Relaxed surfaces of CsEuF4 (Pnma)

Miller indices refer to the conventional cell with roughly a = 6.5 Å, b = 3.8 Å, c = 16.8 Å. A slab's termination, or an adsorbate's site, needn't be the most stable one. Unless it was free, the lattice is the bulk crystal's, which may come from another functional.

A (016) slab (20 Cs, 20 Eu and 80 F atoms, net moment 120 μB), relaxed in r2SCAN with the first 50 atoms held:
120
Lattice="6.4302 0 0 0 27.9906 0 0 0 30.0262" pbc="T T F"
F 0.739 22.5 12.668
F 3.954 17.993 12.879
Cs 1.469 4.218 13.174
Eu 1.589 11.228 13.189
F 5.675 15.932 13.241
F 0.045 25.239 13.211
F 0.827 13.629 13.28
F 0.755 9.073 13.426
F 5.603 11.376 13.387
Eu 4.841 13.777 13.478
Cs 4.962 20.786 13.494
F 6.385 27.756 13.456
F 2.476 7.012 13.788
F 5.691 2.505 13.999
F 3.17 9.751 14.331
Cs 1.746 16.721 14.293
Eu 1.626 23.73 14.309
F 3.97 0.444 14.361
F 2.388 26.131 14.4
F 2.46 21.575 14.546
F 4.042 23.878 14.507
Cs 4.684 5.298 14.613
F 3.26 12.268 14.576
Eu 4.804 26.28 14.598
F 0.739 19.514 14.908
F 3.954 15.007 15.119
Cs 1.469 1.233 15.413
Eu 1.589 8.242 15.428
F 0.827 10.643 15.52
F 5.675 12.946 15.48
F 0.045 22.254 15.45
F 5.603 8.39 15.626
F 0.755 6.087 15.666
Eu 4.841 10.791 15.718
Cs 4.962 17.801 15.733
F 6.385 24.77 15.696
F 2.476 4.026 16.027
F 5.691 27.51 16.238
Cs 1.746 13.735 16.532
Eu 1.626 20.744 16.548
F 3.17 6.766 16.57
F 2.388 23.145 16.639
F 3.97 25.448 16.6
F 4.042 20.893 16.746
F 3.26 9.282 16.815
F 2.46 18.59 16.785
Eu 4.804 23.294 16.837
Cs 4.684 2.312 16.853
F 0.739 16.528 17.147
F 3.954 12.022 17.358
F 0.948 1.217 8.182
F 5.941 4.489 8.587
Cs 5.193 27.329 8.655
F 2.364 13.747 9.263
Cs 1.186 6.642 9.494
F 3.597 17.153 9.698
Cs 4.453 11.784 9.813
F 2.394 3.91 9.933
F 3.929 6.338 9.883
Eu 1.727 1.711 10.071
F 4.078 1.819 10.09
F 2.516 27.538 10.076
Eu 4.673 4.288 10.276
F 0.538 25.652 10.411
F 0.801 16.438 10.936
Cs 1.989 19.254 10.858
F 0.081 0.291 10.983
F 5.662 18.903 10.984
F 6.368 2.808 11.102
Eu 1.494 14.24 11.113
F 5.548 14.353 11.128
F 0.704 12.1 11.17
Cs 5.056 23.842 11.204
Eu 4.96 16.815 11.289
F 2.593 10.185 11.531
F 5.856 5.576 11.664
Eu 1.627 26.651 12.046
F 3.154 12.823 12.087
F 2.387 1.115 12.249
Cs 4.606 8.312 12.233
F 3.243 15.345 12.164
F 3.959 3.388 12.259
F 2.477 24.564 12.27
F 4.063 26.872 12.272
Eu 4.825 1.228 12.409
Eu 1.61 5.303 17.618
F 0.744 3.143 17.767
F 5.603 5.416 17.777
F 0.848 7.649 17.754
F 5.692 9.957 17.757
Cs 1.391 26.209 17.793
F 0.028 19.177 17.863
F 6.369 21.698 17.939
Eu 4.842 7.871 17.981
F 2.641 0.954 18.362
F 5.808 24.337 18.495
Eu 1.745 17.707 18.737
Cs 1.841 10.68 18.822
F 3.153 3.723 18.924
F 2.333 20.169 18.898
Eu 4.709 20.282 18.913
F 3.919 22.421 18.856
F 3.296 6.24 19.043
F 2.447 15.618 19.042
F 4.016 18.084 19.09
Cs 5.204 15.267 19.168
F 3.753 8.87 19.616
Eu 1.458 2.243 19.75
F 0.863 4.712 19.936
Eu 4.942 4.82 19.955
F 5.731 6.983 19.95
F 0.714 0.193 20.143
F 5.609 2.621 20.094
Cs 1.238 22.737 20.213
F 0.382 17.368 20.328
Cs 4.401 27.88 20.532
F 5.579 20.774 20.763
F 2.725 2.042 21.439
Cs 1.978 7.192 21.371
F 4.163 5.314 21.844

A (210) slab (20 Cs, 20 Eu and 80 F atoms, net moment 120 μB), relaxed in r2SCAN with the first 42 atoms held:
120
Lattice="9.852 0 0 0 16.7939 0 0 0 28.5594" pbc="T T F"
Eu 3.842 0.881 13.082
F 6.288 0.853 13.062
F 1.362 7.544 13.062
Eu 8.769 7.516 13.082
Cs 8.871 11.696 13.201
Cs 3.945 13.495 13.201
F 9.29 0.633 13.687
F 1.884 1.983 13.668
F 6.81 6.413 13.668
F 4.364 7.764 13.687
F 6.857 9.03 13.723
F 4.411 10.38 13.742
F 1.874 11.328 13.656
F 6.8 13.863 13.656
F 9.337 14.81 13.742
F 1.931 16.161 13.723
F 4.421 2.931 13.754
F 9.347 5.466 13.754
Cs 7.276 3.299 14.209
Cs 2.35 5.098 14.209
F 0.007 9.25 14.348
Eu 2.453 9.278 14.328
F 4.933 15.941 14.348
Eu 7.379 15.913 14.328
Eu 1.015 0.881 15.518
F 3.46 0.853 15.498
Eu 5.941 7.516 15.518
F 8.386 7.544 15.498
Cs 6.044 11.696 15.637
Cs 1.118 13.495 15.637
F 6.462 0.633 16.123
F 8.909 1.983 16.104
F 3.983 6.413 16.104
F 1.536 7.764 16.123
F 8.898 11.328 16.092
F 3.972 13.863 16.092
F 1.594 2.931 16.19
F 6.52 5.466 16.19
F 4.03 9.03 16.159
F 1.583 10.38 16.178
F 6.509 14.81 16.178
F 8.956 16.161 16.159
F 9.412 16.329 6.785
F 4.557 9.019 6.882
Cs 9.746 13.631 7.589
Cs 4.699 11.811 7.927
F 2.273 0.496 8.142
F 7.322 7.622 8.283
F 5.388 5.419 8.45
Eu 4.979 7.59 8.403
Eu 0.024 0.78 8.457
F 0.563 2.922 8.513
F 2.552 13.867 8.47
F 2.768 7.192 8.63
F 7.675 1.19 8.664
Cs 3.518 3.114 8.671
Cs 8.229 4.837 8.667
F 8.489 11.178 8.806
F 5.072 14.538 8.954
F 4.987 0.544 9.095
F 0.535 8.745 9.175
F 5.817 9.43 9.452
F 0.679 15.72 9.522
Eu 3.329 15.745 9.542
Eu 8.221 9.206 9.724
F 4.324 7.61 10.633
Cs 1.707 11.735 10.583
Eu 6.593 0.89 10.699
F 9.28 0.871 10.69
Eu 1.804 7.531 10.704
Cs 6.866 13.381 10.709
F 7.309 2.992 10.939
F 9.57 6.574 10.974
F 2.41 5.437 11.051
F 4.591 11.33 11.057
F 2.286 0.503 11.197
F 4.682 2.062 11.246
F 9.635 13.805 11.217
F 7.131 7.813 11.275
F 7.193 10.501 11.335
F 2.333 14.65 11.279
F 4.792 16.099 11.423
F 9.597 9.178 11.569
Cs 0.366 3.391 11.661
Cs 5.258 5.028 11.672
F 2.814 9.284 11.82
F 7.767 15.936 11.789
Eu 0.387 15.848 11.934
Eu 5.282 9.357 11.955
Cs 4.481 3.356 16.689
F 6.979 9.244 16.729
Eu 9.581 9.278 16.747
Eu 4.632 15.893 16.736
F 2.073 15.944 16.751
Cs 9.266 4.911 16.871
F 0.679 0.968 17.856
F 5.597 7.405 17.916
Eu 7.936 0.983 17.964
Eu 2.965 7.351 18.098
F 3.502 5.162 18.449
F 1.315 9.041 18.375
F 6.236 16.19 18.372
F 6.245 2.222 18.498
F 1.093 6.314 18.501
F 8.506 9.775 18.707
F 5.865 11.445 18.749
Cs 2.803 11.678 18.668
Cs 7.75 13.639 18.741
F 3.601 15.421 18.728
F 0.838 13.898 18.77
F 8.765 2.768 18.955
F 4.103 9.276 19.004
Eu 6.305 9.288 18.95
Eu 1.422 16.004 19.007
F 9.018 16.227 19.34
Cs 1.542 3.494 19.8
Cs 5.997 5.243 19.944
F 3.558 6.99 20.145
F 2.028 0.61 20.467
F 6.841 7.991 20.524
